Relaxed surfaces of GeSc27N24 (P3m1)

Miller indices refer to the conventional cell with roughly a = 3.2 Å, c = 71.9 Å. A slab's termination, or an adsorbate's site, needn't be the most stable one. Unless it was free, the lattice is the bulk crystal's, which may come from another functional.

A (0001) slab (1 Ge, 24 N and 27 Sc atoms, net moment 2.6 μB), relaxed in r2SCAN with the first 44 atoms held:
52
Lattice="3.1911 0 0 -1.5956 2.7636 0 0 0 83.9422" pbc="T T F"
Sc 0 0 12.584
N 1.596 0.921 13.838
Sc 0 1.842 15.162
N 0 0 16.439
Sc 1.596 0.921 17.743
N 0 1.842 19.039
Sc 0 0 20.325
N 1.596 0.921 21.64
Sc 0 1.842 22.901
N 0 0 24.248
Sc 1.596 0.921 25.468
N 0 1.842 26.875
Sc 0 0 28.028
Sc 1.596 0.921 30.994
N 0 0 32.111
Sc 0 1.842 33.549
N 1.596 0.921 34.751
Sc 0 0 36.111
N 0 1.842 37.363
Sc 1.596 0.921 38.685
N 0 0 39.965
Sc 0 1.842 41.265
N 1.596 0.921 42.564
Sc 0 0 43.846
N 0 1.842 45.166
Sc 1.596 0.921 46.423
N 0 0 47.775
Sc 0 1.842 48.989
N 1.596 0.921 50.403
Sc 0 0 51.541
Ge 0 1.842 53.733
Sc 0 0 55.925
N 1.596 0.921 57.063
Sc 0 1.842 58.477
N 0 0 59.692
Sc 1.596 0.921 61.042
N 0 1.842 62.301
Sc 0 0 63.618
N 1.596 0.921 64.903
Sc 0 1.842 66.199
N 0 0 67.503
Sc 1.596 0.921 68.78
N 0 1.842 70.104
Sc 0 0 71.359
Sc 0 1.842 7.481
N 0 0 8.584
Sc 1.596 0.921 10.025
N 0 1.842 11.228
N 1.596 0.921 72.714
Sc 0 1.842 73.918
N 0 0 75.358
Sc 1.596 0.921 76.462

A (0001) slab (1 Ge, 24 N and 27 Sc atoms, net moment 2.9 μB), relaxed in r2SCAN with the first 44 atoms held:
52
Lattice="3.1911 0 0 -1.5956 2.7636 0 0 0 83.9447" pbc="T T F"
Sc 0 0 12.567
N 0 1.842 13.819
Sc 1.596 0.921 15.141
N 0 0 16.421
Sc 0 1.842 17.721
N 1.596 0.921 19.02
Sc 0 0 20.302
N 0 1.842 21.622
Sc 1.596 0.921 22.879
N 0 0 24.231
Sc 0 1.842 25.445
N 1.596 0.921 26.859
Sc 0 0 27.998
Ge 0 1.842 30.189
Sc 0 0 32.381
N 1.596 0.921 33.519
Sc 0 1.842 34.933
N 0 0 36.148
Sc 1.596 0.921 37.498
N 0 1.842 38.757
Sc 0 0 40.074
N 1.596 0.921 41.359
Sc 0 1.842 42.655
N 0 0 43.959
Sc 1.596 0.921 45.236
N 0 1.842 46.56
Sc 0 0 47.815
N 1.596 0.921 49.167
Sc 0 1.842 50.385
N 0 0 51.792
Sc 1.596 0.921 52.948
Sc 0 1.842 55.917
N 0 0 57.072
Sc 1.596 0.921 58.48
N 0 1.842 59.698
Sc 0 0 61.05
N 1.596 0.921 62.305
Sc 0 1.842 63.628
N 0 0 64.906
Sc 1.596 0.921 66.21
N 0 1.842 67.505
Sc 0 0 68.791
N 1.596 0.921 70.107
Sc 0 1.842 71.368
Sc 1.596 0.921 7.464
N 0 0 8.569
Sc 0 1.842 10.008
N 1.596 0.921 11.212
N 0 0 72.719
Sc 1.596 0.921 73.926
N 0 1.842 75.364
Sc 0 0 76.469

A (10-10) slab (4 Ge, 96 N and 108 Sc atoms, net moment 11.6 μB), relaxed in r2SCAN with the first 70 atoms held:
208
Lattice="3.1911 0 0 0 72.0105 0 0 0 25.0332" pbc="T T F"
Sc 0 2.187 11.135
N 0 5.954 11.135
Sc 0 9.88 11.135
N 0 13.765 11.135
Sc 0 17.621 11.135
N 0 21.598 11.135
N 0 26.878 11.135
Sc 0 30.856 11.135
N 0 34.712 11.135
Sc 0 38.597 11.135
N 0 42.52 11.135
Sc 0 46.301 11.135
N 0 50.384 11.135
Sc 0 54.383 11.135
N 0 58.237 11.135
Sc 0 62.119 11.135
N 0 66.047 11.135
Sc 0 69.814 11.135
Ge 1.596 -0.005 12.056
Sc 1.596 4.739 12.056
N 1.596 8.563 12.056
Sc 1.596 12.461 12.056
N 1.596 16.366 12.056
Sc 1.596 20.191 12.056
Sc 1.596 25.723 12.056
N 1.596 29.504 12.056
Sc 1.596 33.434 12.056
N 1.596 37.311 12.056
Sc 1.596 41.174 12.056
N 1.596 45.147 12.056
Sc 1.596 51.822 12.056
N 1.596 55.635 12.056
Sc 1.596 59.538 12.056
N 1.596 63.438 12.056
Sc 1.596 67.261 12.056
N 0 3.325 12.977
Sc 0 7.304 12.977
N 0 11.165 12.977
Sc 0 15.042 12.977
N 0 18.973 12.977
Sc 0 22.754 12.977
Sc 0 28.286 12.977
N 0 32.111 12.977
Sc 0 36.016 12.977
N 0 39.913 12.977
Sc 0 43.741 12.977
Sc 0 49.266 12.977
N 0 53.023 12.977
Sc 0 56.957 12.977
N 0 60.837 12.977
Sc 0 64.695 12.977
N 0 68.676 12.977
Sc 1.596 2.187 13.898
N 1.596 5.954 13.898
Sc 1.596 9.88 13.898
N 1.596 13.765 13.898
Sc 1.596 17.621 13.898
N 1.596 21.598 13.898
N 1.596 26.878 13.898
Sc 1.596 30.856 13.898
N 1.596 34.712 13.898
Sc 1.596 38.597 13.898
N 1.596 42.52 13.898
Sc 1.596 46.301 13.898
N 1.596 50.384 13.898
Sc 1.596 54.383 13.898
N 1.596 58.237 13.898
Sc 1.596 62.119 13.898
N 1.596 66.047 13.898
Sc 1.596 69.814 13.898
Sc 0 49.355 7.384
Sc 0 22.591 7.454
Sc 0 28.175 7.617
Sc 0 43.731 7.601
Sc 0 7.096 7.678
Sc 0 14.909 7.683
N 0 31.964 7.748
Sc 0 35.857 7.688
Sc 0 57.08 7.682
Sc 0 64.904 7.678
N 0 3.155 7.771
N 0 11.017 7.764
N 0 18.861 7.757
N 0 39.796 7.756
N 0 53.116 7.756
N 0 60.979 7.764
N 0 68.845 7.771
Sc 1.596 2.125 8.251
Sc 1.596 17.783 8.337
Sc 1.596 30.922 8.29
Sc 1.596 54.201 8.333
Sc 1.596 62.016 8.349
Sc 1.596 69.875 8.251
N 1.596 6.051 8.364
Sc 1.596 9.983 8.351
N 1.596 13.896 8.371
N 1.596 21.76 8.352
N 1.596 26.903 8.409
N 1.596 34.836 8.368
Sc 1.596 38.744 8.359
N 1.596 42.732 8.367
Sc 1.596 46.422 8.409
N 1.596 50.191 8.355
N 1.596 58.094 8.373
N 1.596 65.949 8.365
Sc 0 4.559 9.179
N 0 8.415 9.233
Sc 0 12.363 9.201
N 0 16.27 9.243
Sc 0 20.142 9.208
Sc 0 25.71 9.225
Sc 0 33.306 9.195
N 0 37.204 9.239
Sc 0 41.127 9.184
N 0 45.19 9.241
Sc 0 51.825 9.195
Sc 0 59.634 9.199
N 0 63.583 9.233
Sc 0 67.441 9.179
N 0 29.356 9.268
N 0 55.716 9.25
Ge 0 -0.005 9.496
Sc 1.596 7.265 10.243
Sc 1.596 22.738 10.224
Sc 1.596 28.282 10.24
Sc 1.596 49.255 10.206
Sc 1.596 64.735 10.243
N 1.596 3.32 10.285
N 1.596 11.138 10.258
Sc 1.596 15.028 10.256
N 1.596 18.978 10.26
N 1.596 32.077 10.263
Sc 1.596 35.99 10.256
N 1.596 39.922 10.25
Sc 1.596 43.728 10.257
N 1.596 53.005 10.266
Sc 1.596 56.972 10.254
N 1.596 60.859 10.259
N 1.596 68.681 10.285
N 0 45.173 14.735
Sc 0 4.761 14.78
N 0 8.567 14.778
Sc 0 12.488 14.777
N 0 16.401 14.77
Sc 0 20.195 14.794
Sc 0 25.739 14.81
N 0 29.499 14.773
Sc 0 33.448 14.778
N 0 37.343 14.773
Sc 0 41.202 14.787
Sc 0 51.836 14.797
N 0 55.597 14.769
Sc 0 59.519 14.778
N 0 63.431 14.778
Sc 0 67.24 14.78
Ge 0 -0.005 14.878
N 1.596 3.331 15.807
Sc 1.596 7.37 15.835
N 1.596 11.28 15.797
Sc 1.596 15.173 15.838
N 1.596 19.122 15.765
Sc 1.596 22.767 15.809
Sc 1.596 28.335 15.825
N 1.596 32.207 15.79
Sc 1.596 36.115 15.829
N 1.596 40.068 15.804
Sc 1.596 43.894 15.833
Sc 1.596 49.315 15.783
N 1.596 52.888 15.76
Sc 1.596 56.84 15.835
N 1.596 60.72 15.797
Sc 1.596 64.631 15.832
N 1.596 68.67 15.807
N 0 21.574 16.625
N 0 50.454 16.64
N 0 66.2 16.649
Sc 0 2.169 16.716
N 0 5.8 16.651
Sc 0 9.743 16.676
N 0 13.646 16.665
Sc 0 17.557 16.744
N 0 26.718 16.681
Sc 0 30.695 16.697
N 0 34.581 16.659
Sc 0 38.491 16.7
N 0 42.448 16.655
Sc 0 54.461 16.749
N 0 58.353 16.661
Sc 0 62.26 16.682
Sc 0 69.832 16.716
Sc 0 46.343 16.751
N 1.596 45.348 17.23
Ge 1.596 -0.005 17.341
N 1.596 8.692 17.277
Sc 1.596 12.626 17.346
N 1.596 16.514 17.286
N 1.596 29.617 17.276
Sc 1.596 33.57 17.35
N 1.596 37.453 17.271
N 1.596 55.497 17.289
Sc 1.596 59.377 17.347
N 1.596 63.312 17.277
Sc 1.596 4.833 17.445
Sc 1.596 20.302 17.417
Sc 1.596 41.381 17.355
Sc 1.596 51.735 17.434
Sc 1.596 67.167 17.445
Sc 1.596 25.886 17.579
